Relaxed point defects in CuMg2AlSe4 (I-4)

Each is one defect in a periodic cell, named by the atoms that it adds and removes. Nearby atoms may have rearranged, and its site needn't be the most stable one. Unless it was free, the lattice is the bulk crystal's, which may come from another functional.

Se in place of one Mg atom (Al6Cu6Mg11Se25, charge -2), relaxed in r2SCAN+rVV10:
48
Lattice="2.8767 -8.6302 -5.7082 2.8767 8.6302 -5.7082 8.6302 -2.8767 5.7082" pbc="T T T"
Mg 5.855 2.757 -8.556
Mg 5.78 -2.833 -8.415
Se 4.21 4.351 -7.287
Se 9.992 -1.459 -7.214
Se 7.289 1.244 -7.156
Se 7.419 -4.388 -7.133
Se 4.267 -1.325 -7.074
Cu 2.961 -2.878 -5.815
Mg 5.797 -5.758 -5.738
Cu 8.7 -2.917 -5.742
Mg 11.501 -0.061 -5.708
Mg 5.745 5.642 -5.7
Se 7.213 -7.365 -4.318
Se 4.357 -4.228 -4.283
Se 7.235 -1.674 -4.297
Se 12.937 -1.601 -4.29
Se 5.411 0.491 -4.304
Se 10.096 1.563 -4.329
Se 7.161 4.05 -4.312
Se 4.355 7.24 -4.301
Se 10.1 -4.173 -4.241
Se 3.632 2.26 -4.198
Mg 3.134 0.002 -2.985
Al 5.706 2.627 -2.964
Al 5.749 -8.631 -2.885
Mg 8.678 -5.819 -2.879
Al 5.828 -2.926 -2.873
Mg 8.524 0.029 -2.932
Al 11.579 -2.928 -2.802
Se 10.131 -1.434 -1.554
Se 10.234 4.301 -1.511
Se 10.215 -7.286 -1.42
Se 7.118 -4.366 -1.441
Se 4.47 -1.578 -1.39
Se 1.369 1.383 -1.443
Se 7.125 1.48 -1.339
Cu 11.141 0.346 -0.329
Cu 5.711 -5.86 -0.157
Mg 8.687 -2.886 -0.063
Cu 5.802 -0.07 -0.034
Cu 0.032 -0.023 -0.001
Mg 8.627 2.997 -0.029
Se 10.13 -4.422 1.368
Se 7.268 -1.364 1.42
Se 9.932 1.483 1.494
Al 8.67 -5.726 2.74
Mg 5.732 -2.95 2.759
Al 8.672 -0.053 2.868

Se in place of one Mg atom (Al6Cu6Mg11Se25, charge +1, atomic moments summing to 0.8 μB), relaxed in r2SCAN+rVV10:
48
Lattice="2.8767 -8.6302 -5.7082 2.8767 8.6302 -5.7082 8.6302 -2.8767 5.7082" pbc="T T T"
Al 8.639 -0.06 -8.59
Mg 5.643 2.866 -8.577
Mg 5.711 -2.836 -8.511
Se 7.418 1.536 -7.236
Se 7.274 -4.349 -7.133
Se 4.147 -1.409 -7.081
Se 9.93 -1.441 -7.13
Se 4.153 4.35 -7.134
Mg 5.731 -5.797 -5.695
Cu 8.7 -3.004 -5.747
Mg 11.5 -0.033 -5.68
Mg 5.732 5.764 -5.711
Se 6.196 0.361 -5.231
Se 7.166 -7.346 -4.267
Se 4.284 -4.242 -4.275
Se 12.9 -1.623 -4.273
Se 10.075 1.551 -4.283
Se 4.217 1.673 -4.272
Se 7.157 4.191 -4.291
Se 4.303 7.305 -4.268
Se 10.091 -4.254 -4.246
Se 7.276 -1.783 -4.23
Mg 2.837 -0.062 -2.875
Mg 8.584 0.009 -2.884
Al 11.47 2.875 -2.855
Mg 8.625 5.744 -2.859
Mg 8.621 -5.8 -2.831
Al 5.683 -2.961 -2.832
Al 11.486 -2.904 -2.823
Al 5.745 2.92 -2.841
Se 4.435 -1.467 -1.457
Se 10.154 -1.449 -1.459
Se 7.014 1.444 -1.459
Se 10.194 -7.25 -1.415
Se 7.081 -4.294 -1.433
Se 1.311 1.422 -1.445
Se 10.164 4.279 -1.432
Cu 11.5 -5.752 -0.05
Cu 5.792 -5.725 -0.005
Mg 8.619 -2.851 0.007
Cu 5.738 -0.011 -0.005
Cu 11.404 0.034 -0.039
Mg 8.613 2.833 -0.019
Cu 11.494 5.732 -0.022
Se 10.006 -4.469 1.411
Se 7.193 -1.304 1.437
Se 10.04 1.315 1.464
Al 8.631 -0.027 2.86

Se in place of one Mg atom (Al6Cu6Mg11Se25, charge -1, atomic moments summing to 0.7 μB), loosely relaxed in r2SCAN+rVV10:
48
Lattice="2.8767 -8.6302 -5.7082 2.8767 8.6302 -5.7082 8.6302 -2.8767 5.7082" pbc="T T T"
Mg 5.851 2.762 -8.557
Mg 5.79 -2.793 -8.426
Se 4.218 4.342 -7.26
Se 9.997 -1.453 -7.216
Se 7.407 -4.363 -7.132
Se 4.254 -1.314 -7.05
Se 7.279 1.253 -7.137
Cu 2.961 -2.877 -5.82
Mg 5.795 -5.772 -5.736
Cu 8.73 -2.91 -5.74
Mg 11.509 -0.056 -5.71
Mg 5.752 5.686 -5.713
Se 5.404 0.4 -4.404
Se 7.208 -7.356 -4.302
Se 4.352 -4.231 -4.292
Se 7.231 -1.687 -4.311
Se 12.941 -1.597 -4.292
Se 10.089 1.548 -4.324
Se 7.188 4.081 -4.349
Se 4.361 7.265 -4.301
Se 10.106 -4.187 -4.231
Se 3.708 2.2 -4.167
Mg 3.057 -0.051 -2.98
Al 5.742 2.748 -2.97
Al 5.747 -8.626 -2.869
Mg 8.67 -5.817 -2.861
Al 5.813 -2.94 -2.878
Mg 8.561 -0.01 -2.937
Al 11.581 -2.908 -2.811
Se 10.16 -1.437 -1.503
Se 1.366 1.383 -1.455
Se 10.22 4.287 -1.497
Se 10.222 -7.276 -1.418
Se 7.111 -4.355 -1.441
Se 4.48 -1.548 -1.414
Se 7.068 1.447 -1.413
Cu 11.165 0.352 -0.265
Cu 5.734 -5.872 -0.167
Mg 8.584 2.963 -0.061
Mg 8.671 -2.895 -0.048
Cu 5.785 -0.059 -0.006
Cu 0.027 -0.025 -0.01
Se 10.097 -4.456 1.368
Se 7.272 -1.346 1.414
Se 9.942 1.494 1.498
Al 8.648 -5.749 2.763
Mg 5.753 -2.934 2.764
Al 8.67 -0.044 2.868

Se in place of one Al atom (Al5Cu6Mg12Se25, charge +1), relaxed in r2SCAN+rVV10:
48
Lattice="2.8767 -8.6302 -5.7082 2.8767 8.6302 -5.7082 8.6302 -2.8767 5.7082" pbc="T T T"
Mg 5.734 -2.85 -8.56
Al 8.631 -0.013 -8.561
Se 7.325 1.422 -7.165
Se 4.168 4.336 -7.164
Se 4.163 -1.424 -7.133
Se 9.935 -1.429 -7.137
Se 7.255 -4.214 -6.964
Mg 5.783 -0.028 -5.772
Mg 11.512 -0.011 -5.709
Mg 5.707 -5.799 -5.648
Cu 8.618 -2.809 -5.628
Se 7.292 4.258 -4.457
Se 4.239 1.526 -4.434
Se 7.176 -7.339 -4.262
Se 4.316 -4.175 -4.277
Se 10.091 -4.178 -4.267
Se 12.938 -1.574 -4.287
Se 10.081 1.56 -4.289
Se 4.328 7.316 -4.269
Se 7.142 -1.528 -4.24
Mg 2.866 -5.752 -2.866
Mg 8.651 -5.77 -2.861
Al 5.733 -2.884 -2.856
Al 11.527 -2.874 -2.865
Mg 2.855 -0.018 -2.868
Mg 8.654 0.002 -2.856
Se 5.769 2.903 -2.842
Se 7.088 -4.283 -1.472
Se 10.19 -1.477 -1.454
Se 10.196 -7.223 -1.434
Se 4.444 -1.445 -1.447
Se 1.322 1.447 -1.44
Se 10.188 4.287 -1.445
Se 7.117 1.334 -1.256
Cu 5.818 -5.757 -0.074
Mg 2.824 -2.832 -0.057
Cu 11.454 -0.002 -0.058
Cu 11.482 -5.761 -0.003
Mg 8.641 -2.891 -0.007
Cu 5.748 -0.075 0.074
Mg 8.678 2.908 0.055
Se 10.039 -4.454 1.424
Se 7.251 -1.33 1.448
Se 10.072 1.304 1.452
Al 8.617 -5.752 2.837
Mg 5.769 -2.858 2.868
Al 8.644 0.005 2.871
Cu 8.632 -2.89 5.69

Cu in place of one Se atom (Al6Cu7Mg12Se23, charge +3), relaxed in r2SCAN+rVV10:
48
Lattice="2.8767 -8.6302 -5.7082 2.8767 8.6302 -5.7082 8.6302 -2.8767 5.7082" pbc="T T T"
Al 8.596 -0.015 -8.556
Mg 5.713 2.915 -8.551
Mg 5.901 -2.96 -8.37
Se 9.931 -1.421 -7.16
Se 7.342 1.472 -7.205
Se 4.245 -1.462 -7.14
Se 4.239 4.441 -7.127
Mg 5.876 -0.035 -5.838
Cu 8.753 -2.945 -5.743
Cu 3.08 2.945 -5.668
Mg 5.528 -5.669 -5.54
Se 7.22 4.237 -4.459
Se 7.218 -1.632 -4.392
Se 4.36 1.383 -4.362
Se 12.932 -1.561 -4.271
Se 10.078 1.586 -4.318
Se 7.136 -7.192 -4.196
Se 10.141 -4.164 -4.206
Se 4.262 -4.029 -4.165
Se 4.335 7.25 -4.238
Al 5.391 3.228 -3.472
Mg 9.004 -0.36 -3.185
Al 5.81 -2.779 -2.859
Mg 2.698 0.046 -2.891
Mg 8.592 5.758 -2.862
Mg 8.673 -5.672 -2.756
Al 11.584 -2.851 -2.785
Se 4.56 -1.135 -1.506
Se 10.154 4.278 -1.508
Se 10.212 -7.167 -1.396
Se 7.068 -4.182 -1.423
Se 10.315 -1.41 -1.341
Se 1.273 1.438 -1.312
Se 4.678 3.94 -1.344
Cu 4.661 1.499 -1.059
Cu 5.838 -5.77 -0.12
Mg 2.967 -2.679 -0.12
Mg 8.659 -8.627 -0.034
Cu 11.503 -5.688 -0.003
Mg 8.659 -2.825 -0.003
Cu 11.434 5.628 0.043
Cu 5.534 -0.241 0.449
Mg 9.188 3.224 0.505
Se 10.008 -4.436 1.408
Se 7.29 -1.306 1.506
Se 10.224 1.224 1.585
Al 8.628 -5.763 2.831
Al 8.646 0.03 2.963

Cu in place of one Se atom (Al6Cu7Mg12Se23, charge -1), loosely relaxed in r2SCAN+rVV10:
48
Lattice="2.8767 -8.6302 -5.7082 2.8767 8.6302 -5.7082 8.6302 -2.8767 5.7082" pbc="T T T"
Mg 5.847 -2.97 -8.497
Al 8.6 -0.013 -8.524
Se 4.141 -1.44 -7.213
Se 4.239 4.459 -7.174
Se 9.907 -1.431 -7.108
Se 7.291 1.44 -7.148
Cu 8.587 -3.013 -5.777
Mg 5.689 -0.03 -5.783
Mg 5.857 -5.753 -5.676
Cu 2.875 -2.835 -5.654
Mg 11.477 0.001 -5.69
Se 4.191 1.603 -4.571
Se 7.204 -1.546 -4.398
Se 7.177 4.296 -4.438
Se 10.115 -4.21 -4.313
Se 4.4 -4.142 -4.269
Se 12.938 -1.549 -4.282
Se 10.082 1.64 -4.319
Se 7.183 -7.34 -4.174
Se 4.331 7.291 -4.249
Al 5.917 2.628 -3.212
Mg 2.882 -5.698 -2.873
Al 5.821 -2.769 -2.885
Al 11.457 -2.838 -2.899
Mg 2.959 0.099 -2.903
Mg 8.344 0.305 -2.931
Mg 8.701 -5.747 -2.848
Mg 8.549 5.59 -2.705
Se 10.053 -1.331 -1.62
Se 7.127 -4.218 -1.477
Se 4.696 -1.177 -1.461
Se 4.59 4.067 -1.535
Se 10.228 -7.235 -1.374
Cu 6.564 1.273 -1.443
Se 1.368 1.374 -1.292
Se 10.016 4.051 -1.286
Cu 11.365 0.102 -0.204
Cu 5.776 -5.68 -0.088
Mg 2.99 -2.652 -0.121
Mg 8.665 -2.768 -0.026
Cu 11.405 5.618 -0.021
Mg 8.295 2.367 0.115
Cu 6.411 0.431 0.669
Se 10.042 -4.365 1.461
Se 10.103 1.23 1.559
Se 7.28 -1.508 1.712
Al 8.583 -5.687 2.863
Al 8.705 -0.075 2.985

Cu in place of one Se atom (Al6Cu7Mg12Se23, charge -3), loosely relaxed in r2SCAN+rVV10:
48
Lattice="2.8767 -8.6302 -5.7082 2.8767 8.6302 -5.7082 8.6302 -2.8767 5.7082" pbc="T T T"
Mg 5.637 -2.846 -8.627
Al 8.491 -0.063 -8.373
Se 7.328 -4.162 -7.337
Se 4.077 -1.394 -7.185
Se 4.261 4.486 -7.194
Se 9.939 -1.436 -7.047
Se 7.203 1.428 -7.034
Cu 8.59 -2.957 -5.678
Mg 5.627 -0.036 -5.684
Cu 2.946 -2.884 -5.518
Se 4.115 1.685 -4.658
Se 10.152 -4.249 -4.365
Se 4.52 -4.258 -4.331
Se 7.184 -1.519 -4.331
Se 12.972 -1.529 -4.282
Se 10.128 1.641 -4.302
Se 7.132 4.215 -4.327
Se 4.318 7.334 -4.273
Se 7.022 -7.296 -3.871
Al 5.633 2.657 -2.984
Mg 8.786 -5.783 -2.859
Mg 2.957 -5.655 -2.898
Al 5.825 -2.896 -2.911
Al 11.448 -2.825 -2.939
Mg 3.136 0.156 -2.868
Mg 8.274 0.415 -2.807
Mg 8.569 5.622 -2.739
Se 10.036 -1.349 -1.691
Se 4.735 -1.308 -1.453
Cu 6.186 1.051 -1.474
Se 7.189 -4.269 -1.443
Se 10.314 -7.239 -1.349
Se 1.504 1.422 -1.311
Se 10.044 4.098 -1.31
Mg 4.014 2.22 -0.538
Cu 11.288 0.159 -0.298
Mg 8.052 2.2 -0.142
Mg 8.645 -8.595 0.018
Cu 5.777 -5.664 -0.029
Mg 3.023 -2.706 -0.047
Mg 8.684 -2.744 -0.026
Cu 6.172 0.547 0.803
Se 9.981 1.288 1.431
Se 10.102 -4.306 1.481
Se 7.276 -1.433 1.684
Al 8.618 -5.636 2.849
Al 8.783 -0.08 2.984
Cu 8.577 -2.922 5.605

Cu in place of one Se atom (Al6Cu7Mg12Se23, charge -2, atomic moments summing to 0.4 μB), loosely relaxed in r2SCAN+rVV10:
48
Lattice="2.8767 -8.6302 -5.7082 2.8767 8.6302 -5.7082 8.6302 -2.8767 5.7082" pbc="T T T"
Mg 5.749 -2.886 -8.571
Al 8.557 0.001 -8.505
Se 7.352 -4.327 -7.243
Se 4.144 -1.407 -7.195
Se 4.246 4.458 -7.181
Se 9.913 -1.405 -7.113
Se 7.26 1.448 -7.114
Mg 5.91 -5.74 -5.725
Cu 8.596 -2.936 -5.704
Mg 5.684 -0.006 -5.718
Cu 2.889 -2.847 -5.65
Se 4.163 1.642 -4.571
Se 10.17 -4.238 -4.385
Se 4.428 -4.158 -4.278
Se 7.22 -1.489 -4.332
Se 12.957 -1.541 -4.3
Se 10.121 1.647 -4.341
Se 7.127 4.221 -4.35
Se 4.333 7.307 -4.284
Se 7.126 -7.365 -4.173
Mg 8.749 -5.799 -2.958
Al 5.752 2.636 -2.995
Mg 2.892 -5.694 -2.877
Al 11.474 -2.862 -2.938
Al 5.852 -2.795 -2.879
Mg 3.038 0.115 -2.871
Mg 8.417 0.373 -2.79
Mg 8.535 5.573 -2.699
Se 10.091 -1.395 -1.647
Se 7.166 -4.278 -1.502
Se 10.255 -7.236 -1.398
Se 4.716 -1.237 -1.437
Cu 6.437 1.114 -1.433
Se 1.394 1.397 -1.324
Se 10.041 4.058 -1.297
Cu 11.331 0.105 -0.241
Cu 5.766 -5.656 -0.061
Mg 3.02 -2.707 -0.079
Mg 8.238 2.239 -0.058
Cu 11.424 5.646 -0.057
Mg 8.622 -8.616 -0.002
Mg 8.686 -2.8 -0.045
Cu 6.414 0.426 0.753
Se 10.089 -4.353 1.473
Se 10.071 1.253 1.503
Se 7.291 -1.557 1.712
Al 8.604 -5.674 2.848
Al 8.714 -0.075 2.937

Cu in place of one Mg atom (Al6Cu7Mg11Se24, charge -1), relaxed in r2SCAN+rVV10:
48
Lattice="2.8767 -8.6302 -5.7082 2.8767 8.6302 -5.7082 8.6302 -2.8767 5.7082" pbc="T T T"
Mg 5.729 -2.822 -8.493
Al 8.598 0.021 -8.514
Mg 5.784 2.825 -8.498
Se 7.321 -4.352 -7.155
Se 9.941 -1.429 -7.135
Se 4.229 -1.344 -7.063
Se 7.269 1.341 -7.062
Se 4.182 4.331 -7.137
Mg 5.749 -5.748 -5.706
Cu 2.899 -2.853 -5.726
Cu 8.595 -2.877 -5.684
Cu 5.751 -0.004 -5.711
Mg 11.509 -0.011 -5.698
Cu 2.892 2.851 -5.678
Se 7.093 -1.528 -4.357
Se 4.405 1.513 -4.36
Se 7.158 -7.321 -4.259
Se 4.314 -4.209 -4.263
Se 10.101 -4.185 -4.267
Se 12.933 -1.569 -4.261
Se 10.088 1.571 -4.283
Se 7.179 4.186 -4.282
Se 4.342 7.313 -4.261
Mg 8.632 -5.748 -2.856
Al 5.767 -2.851 -2.903
Mg 2.933 0.024 -2.921
Mg 8.571 -0.028 -2.924
Al 5.724 2.846 -2.903
Mg 8.624 5.754 -2.857
Al 11.534 -2.894 -2.81
Se 7.06 -4.282 -1.451
Se 10.178 -1.432 -1.459
Se 1.33 1.446 -1.456
Se 10.198 -7.217 -1.431
Se 4.434 -1.464 -1.449
Se 7.058 1.458 -1.448
Se 10.194 4.291 -1.433
Cu 5.74 -5.773 -0.043
Mg 2.877 -2.877 0
Mg 8.639 -2.87 -0.023
Cu 0.013 0.001 0.001
Cu 5.738 0.002 -0.005
Mg 8.624 2.865 0.002
Se 10.042 -4.44 1.427
Se 7.218 -1.308 1.429
Se 10.063 1.327 1.453
Al 8.634 -5.758 2.852
Al 8.642 0.005 2.854

Cu in place of one Al atom (Al5Cu7Mg12Se24, charge -2), relaxed in r2SCAN+rVV10:
48
Lattice="2.8767 -8.6302 -5.7082 2.8767 8.6302 -5.7082 8.6302 -2.8767 5.7082" pbc="T T T"
Al 8.625 -0.01 -8.559
Mg 5.81 -2.93 -8.496
Mg 5.752 2.88 -8.506
Se 4.183 -1.425 -7.165
Se 7.318 -4.328 -7.112
Se 9.947 -1.421 -7.138
Se 7.33 1.403 -7.123
Se 4.164 4.348 -7.128
Mg 5.794 -5.696 -5.729
Cu 8.564 -2.869 -5.712
Mg 5.683 0.037 -5.673
Mg 11.504 -0.003 -5.709
Mg 5.807 5.716 -5.67
Se 7.161 -7.345 -4.286
Se 10.112 -4.177 -4.319
Se 12.94 -1.556 -4.265
Se 7.153 -1.526 -4.27
Se 4.309 1.57 -4.306
Se 10.091 1.568 -4.286
Se 7.194 4.185 -4.305
Se 4.335 7.301 -4.27
Se 4.316 -4.191 -4.247
Mg 8.649 -5.757 -2.926
Al 11.501 -2.888 -2.867
Al 5.749 -2.842 -2.859
Mg 2.925 0.056 -2.909
Cu 5.755 2.869 -2.865
Al 11.497 2.88 -2.853
Mg 8.579 5.687 -2.893
Mg 8.555 0.073 -2.811
Se 7.104 -4.285 -1.495
Se 10.16 -1.465 -1.497
Se 10.191 -7.213 -1.448
Se 4.428 -1.45 -1.438
Se 7.059 1.449 -1.392
Se 1.328 1.46 -1.412
Se 10.188 4.285 -1.422
Cu 5.771 -5.684 -0.017
Cu 11.501 -5.747 0.004
Mg 8.628 -2.864 -0.013
Cu 11.485 -0.072 -0.019
Cu 0.01 -0.012 -0.004
Cu 5.816 -0.027 0.005
Mg 8.615 2.801 -0.026
Se 10.035 -4.432 1.437
Se 7.232 -1.345 1.484
Se 10.072 1.307 1.452
Al 8.663 -0.008 2.858

Cu in place of one Al atom (Al5Cu7Mg12Se24, charge -1, atomic moments summing to 0.8 μB), relaxed in r2SCAN+rVV10:
48
Lattice="2.8767 -8.6302 -5.7082 2.8767 8.6302 -5.7082 8.6302 -2.8767 5.7082" pbc="T T T"
Al 8.623 -0.015 -8.553
Mg 5.818 -2.933 -8.513
Mg 5.757 2.881 -8.528
Se 4.185 -1.438 -7.169
Se 7.343 -4.35 -7.087
Se 9.945 -1.427 -7.137
Se 7.329 1.41 -7.129
Se 4.172 4.342 -7.133
Mg 5.778 -5.727 -5.714
Cu 8.572 -2.87 -5.698
Mg 5.689 0.031 -5.706
Mg 11.505 -0.004 -5.708
Mg 5.804 5.714 -5.686
Cu 2.894 8.616 -5.7
Se 7.163 -7.349 -4.275
Se 4.321 -4.188 -4.263
Se 10.104 -4.173 -4.297
Se 12.941 -1.559 -4.268
Se 7.15 -1.526 -4.279
Se 4.303 1.555 -4.299
Se 10.087 1.572 -4.284
Se 7.201 4.179 -4.297
Se 4.345 7.293 -4.271
Mg 8.645 -5.761 -2.906
Al 5.746 -2.853 -2.865
Al 11.511 -2.881 -2.864
Mg 2.899 0.033 -2.892
Cu 5.74 2.878 -2.877
Al 11.498 2.882 -2.852
Mg 8.595 5.705 -2.888
Mg 8.558 0.075 -2.83
Se 7.096 -4.284 -1.489
Se 10.167 -1.455 -1.483
Se 10.19 -7.213 -1.445
Se 4.436 -1.451 -1.44
Se 1.318 1.456 -1.417
Se 7.027 1.476 -1.389
Se 10.196 4.295 -1.425
Cu 5.773 -5.69 -0.017
Cu 11.496 -5.746 0.003
Mg 8.632 -2.871 -0.016
Cu 11.491 -0.056 -0.008
Cu 5.811 -0.014 0.003
Mg 8.621 2.841 -0.02
Se 10.034 -4.438 1.434
Se 10.066 1.305 1.444
Se 7.231 -1.328 1.459
Al 8.653 -0.004 2.864

Mg in place of one Se atom (Al6Cu6Mg13Se23, charge +2), relaxed in r2SCAN+rVV10:
48
Lattice="2.8767 -8.6302 -5.7082 2.8767 8.6302 -5.7082 8.6302 -2.8767 5.7082" pbc="T T T"
Mg 5.789 -2.862 -8.632
Al 8.587 0.039 -8.541
Se 4.245 -1.42 -7.176
Se 9.968 -1.362 -7.176
Se 4.232 4.35 -7.152
Se 7.362 -4.269 -7.123
Se 7.306 1.458 -7.134
Mg 5.695 -5.658 -5.786
Cu 2.917 -2.822 -5.738
Cu 8.634 -2.765 -5.699
Mg 5.72 0.064 -5.727
Cu 2.947 2.899 -5.709
Mg 5.754 5.71 -5.653
Se 10.178 1.653 -4.357
Se 7.105 -7.203 -4.267
Se 4.342 -4.127 -4.281
Se 10.091 -4.14 -4.329
Se 12.937 -1.532 -4.304
Se 4.366 7.365 -4.323
Se 7.154 -1.468 -4.232
Se 4.387 1.63 -4.208
Se 7.246 4.191 -4.239
Mg 9.026 -0.18 -3.139
Mg 2.898 -5.732 -2.887
Mg 8.672 -5.686 -2.865
Al 5.801 -2.9 -2.872
Al 11.58 -2.895 -2.893
Mg 2.822 0.097 -2.886
Al 5.848 2.912 -2.773
Se 10.23 -7.137 -1.477
Se 4.456 -1.404 -1.454
Se 1.26 1.51 -1.462
Se 10.227 4.305 -1.466
Se 7.074 -4.283 -1.438
Se 10.289 -1.48 -1.407
Mg 6.342 0.551 -1.147
Mg 8.704 -8.586 -0.067
Mg 8.625 2.944 -0.069
Cu 11.492 -11.483 -0.015
Cu 5.74 -5.729 -0.029
Mg 8.691 -2.924 -0.045
Cu 5.08 -0.627 0.753
Se 7.271 -1.257 1.328
Se 10.04 1.343 1.333
Se 10.104 -4.414 1.428
Al 8.701 -5.726 2.846
Al 8.653 0.098 2.824
Mg 5.807 -2.846 2.862

Mg in place of one Se atom (Al6Cu6Mg13Se23, charge +4), loosely relaxed in r2SCAN+rVV10:
48
Lattice="2.8767 -8.6302 -5.7082 2.8767 8.6302 -5.7082 8.6302 -2.8767 5.7082" pbc="T T T"
Mg 5.866 -2.822 -8.481
Se 9.976 -1.323 -7.28
Se 7.314 1.457 -7.291
Se 4.207 4.327 -7.27
Se 7.506 -4.345 -7.191
Se 4.194 -1.404 -7.212
Mg 5.75 -5.692 -5.913
Mg 5.802 0.03 -5.884
Cu 8.721 -2.782 -5.761
Cu 2.969 -2.755 -5.685
Cu 3.162 2.947 -5.624
Se 7.179 4.221 -4.548
Se 4.366 -4.206 -4.424
Se 12.913 -1.567 -4.353
Se 7.161 -1.547 -4.428
Se 10.002 1.607 -4.387
Se 4.337 7.298 -4.402
Se 7.183 -7.212 -4.327
Se 10.11 -4.066 -4.299
Se 4.379 1.391 -4.287
Al 5.283 3.352 -3.523
Mg 9.004 -0.368 -3.241
Al 5.665 -8.609 -2.975
Mg 2.892 -5.735 -3.005
Al 5.785 -2.913 -3.05
Mg 2.667 0.027 -2.969
Mg 8.671 -5.592 -2.879
Mg 8.532 5.662 -2.938
Cu 8.761 -8.604 -2.78
Al 11.54 -2.783 -2.828
Se 4.405 -1.428 -1.723
Se 10.173 4.297 -1.616
Se 10.232 -7.121 -1.505
Se 7.037 -4.221 -1.521
Se 10.298 -1.357 -1.35
Se 1.249 1.443 -1.428
Cu 5.775 -5.77 -0.211
Mg 8.706 -2.931 -0.153
Mg 2.863 -2.811 -0.23
Cu 11.396 5.664 -0.056
Mg 8.677 -8.547 0.011
Mg 5.636 -0.155 -0.033
Mg 9.199 3.374 0.443
Se 9.991 -4.491 1.338
Se 7.318 -1.325 1.398
Se 10.205 1.317 1.449
Al 8.599 -5.811 2.758
Al 8.739 0.08 2.859

Mg in place of one Se atom (Al6Cu6Mg13Se23, charge -2, atomic moments summing to 0.7 μB), loosely relaxed in r2SCAN+rVV10:
48
Lattice="2.8767 -8.6302 -5.7082 2.8767 8.6302 -5.7082 8.6302 -2.8767 5.7082" pbc="T T T"
Al 8.595 0.001 -8.565
Mg 5.703 -2.906 -8.472
Mg 5.667 2.867 -8.439
Se 9.866 -1.443 -7.091
Se 7.3 1.415 -7.103
Se 4.133 4.372 -7.051
Se 4.214 -1.357 -7.028
Se 7.124 -4.284 -6.925
Mg 11.465 -0.036 -5.679
Cu 8.605 -2.953 -5.579
Mg 5.633 -5.715 -5.51
Mg 5.76 0.082 -5.493
Se 7.408 4.576 -4.603
Se 7.178 -7.401 -4.317
Se 10.201 -4.266 -4.319
Se 7.203 -1.564 -4.168
Se 12.914 -1.574 -4.229
Se 10.103 1.51 -4.206
Se 4.27 7.28 -4.233
Se 4.214 -4.139 -4.106
Se 4.35 1.726 -4.134
Al 7.213 2.297 -3.832
Mg 8.692 -5.811 -2.98
Mg 2.882 0.087 -2.882
Al 11.49 -2.914 -2.813
Al 5.759 -2.84 -2.797
Al 11.447 2.878 -2.8
Mg 8.632 5.754 -2.748
Mg 8.208 0.12 -2.384
Mg 5.587 2.219 -1.691
Se 7.188 -4.307 -1.515
Se 10.175 -7.22 -1.374
Se 10.184 -1.451 -1.442
Se 4.582 -1.241 -1.428
Se 1.281 1.422 -1.331
Se 10.025 4.124 -1.338
Cu 6.441 0.314 -0.202
Mg 8.203 2.371 -0.241
Cu 5.896 -5.755 -0.062
Mg 2.86 -2.671 -0.133
Cu 11.467 -5.705 0.047
Mg 8.627 -2.826 0.023
Cu 11.393 5.648 -0.009
Cu 11.4 -0.035 0.109
Se 10.001 -4.407 1.513
Se 7.229 -1.297 1.535
Se 9.969 1.357 1.489
Al 8.662 0.001 2.931

Mg in place of one Se atom (Al6Cu6Mg13Se23, charge -4), loosely relaxed in r2SCAN+rVV10:
48
Lattice="2.8767 -8.6302 -5.7082 2.8767 8.6302 -5.7082 8.6302 -2.8767 5.7082" pbc="T T T"
Mg 5.499 -2.802 -8.57
Al 8.447 -0.131 -8.408
Se 7.306 -3.916 -7.301
Se 4.198 4.383 -7.216
Se 4.103 -1.259 -7.104
Se 7.278 1.471 -7.078
Se 9.956 -1.377 -7.02
Mg 6.464 -5.996 -6.144
Cu 2.933 -2.945 -5.666
Cu 8.564 -2.815 -5.571
Mg 5.686 0.096 -5.638
Mg 5.657 5.761 -5.631
Se 4.612 -4.327 -4.513
Se 4.386 1.835 -4.422
Se 7.251 4.319 -4.365
Se 10.285 -3.968 -4.327
Se 13.012 -1.351 -4.285
Se 4.155 7.326 -4.262
Se 7.008 -7.688 -4.19
Se 7.169 -1.403 -4.207
Se 10.094 1.679 -4.241
Mg 8.956 -6.041 -3.601
Al 5.898 -3.009 -2.983
Mg 3.05 -5.579 -2.91
Al 11.526 -2.63 -2.85
Mg 3.317 0.284 -2.749
Mg 8.558 5.634 -2.679
Mg 8.286 0.436 -2.534
Al 5.974 2.847 -2.522
Se 7.316 -4.47 -1.722
Se 4.4 -1.765 -1.558
Se 10.229 -7.182 -1.548
Se 10.098 -1.307 -1.511
Se 1.425 1.476 -1.451
Se 10.2 4.22 -1.324
Mg 6.172 0.99 -0.718
Mg 8.205 2.728 -0.277
Cu 11.473 -11.392 -0.06
Cu 5.874 -5.588 -0.086
Mg 8.71 -2.968 -0.142
Cu 11.409 0.093 -0.068
Mg 8.636 -8.461 -0.01
Cu 5.269 -1 0.554
Se 9.943 1.37 1.387
Se 10.217 -4.344 1.469
Se 7.316 -1.622 1.598
Al 8.688 -5.62 2.826
Al 8.692 -0.04 2.827
